Relaxed surfaces of MgZr2N3 (I4/mmm)

Miller indices refer to the conventional cell with roughly a = 3.2 Å, c = 13.5 Å. A slab's termination, or an adsorbate's site, needn't be the most stable one. Unless it was free, the lattice is the bulk crystal's, which may come from another functional.

A (001) slab with H added as an adsorbate (HMg8N24Zr16), relaxed in r2SCAN with the first 24 atoms held:
49
Lattice="6.4095 0 0 0 6.4095 0 0 0 26.2588" pbc="T T F"
N 0 0 6.257
N 3.205 0 6.257
N 0 3.205 6.257
N 3.205 3.205 6.257
Zr 1.602 1.602 6.435
Zr 4.807 1.602 6.435
Zr 1.602 4.807 6.435
Zr 4.807 4.807 6.435
Mg 0 0 8.521
Mg 3.205 0 8.521
N 1.602 1.602 8.466
N 4.807 1.602 8.466
Mg 0 3.205 8.521
Mg 3.205 3.205 8.521
N 1.602 4.807 8.466
N 4.807 4.807 8.466
N 0 0 10.717
N 3.205 0 10.717
Zr 1.602 1.602 10.706
Zr 4.807 1.602 10.706
N 0 3.205 10.717
N 3.205 3.205 10.717
Zr 1.602 4.807 10.706
Zr 4.807 4.807 10.706
N 1.605 1.605 13.036
N 4.805 1.604 13.036
N 1.604 4.805 13.036
N 4.805 4.805 13.036
Zr 0 0 13.141
Zr 3.205 0 13.066
Zr 0 3.205 13.066
Zr 3.205 3.205 13.106
N 0 0 15.225
N 3.205 0 15.291
Mg 1.565 1.565 15.267
Mg 4.845 1.564 15.267
N 0 3.205 15.291
N 3.205 3.205 15.27
Mg 1.564 4.845 15.267
Mg 4.845 4.845 15.267
Zr 3.204 0 17.336
Zr 0 3.204 17.336
Zr 3.205 3.205 17.309
N 1.608 1.608 17.473
N 4.802 1.608 17.474
N 1.608 4.802 17.474
N 4.802 4.802 17.475
Zr -0.001 -0.001 17.632
H 0.005 0.005 19.561

A (001) slab with H added as an adsorbate (HMg8N24Zr16), relaxed in r2SCAN with the first 24 atoms held:
49
Lattice="6.4095 0 0 0 6.4095 0 0 0 26.2588" pbc="T T F"
N 0 0 6.257
N 3.205 0 6.257
N 0 3.205 6.257
N 3.205 3.205 6.257
Zr 1.602 1.602 6.435
Zr 4.807 1.602 6.435
Zr 1.602 4.807 6.435
Zr 4.807 4.807 6.435
Mg 0 0 8.521
Mg 3.205 0 8.521
N 1.602 1.602 8.466
N 4.807 1.602 8.466
Mg 0 3.205 8.521
Mg 3.205 3.205 8.521
N 1.602 4.807 8.466
N 4.807 4.807 8.466
N 0 0 10.717
N 3.205 0 10.717
Zr 1.602 1.602 10.706
Zr 4.807 1.602 10.706
N 0 3.205 10.717
N 3.205 3.205 10.717
Zr 1.602 4.807 10.706
Zr 4.807 4.807 10.706
N 1.595 1.603 13.035
N 4.815 1.603 13.035
N 1.6 4.807 13.035
N 4.809 4.807 13.035
Zr 0 0.002 13.102
Zr 3.205 0.007 13.084
Zr 0 3.203 13.109
Zr 3.205 3.198 13.081
N 3.205 0.038 15.236
N 3.205 3.168 15.238
Mg 1.575 4.805 15.234
Mg 4.835 4.805 15.234
Mg 1.559 1.603 15.272
Mg 4.85 1.603 15.272
N 0 3.214 15.301
N 0 6.401 15.305
Zr 3.205 3.227 17.28
N 1.699 4.808 17.339
N 4.711 4.808 17.339
Zr 3.205 6.39 17.28
N 1.584 1.601 17.52
N 4.825 1.601 17.52
Zr 0 3.242 17.477
Zr 0 6.36 17.462
H 0 4.759 19.016
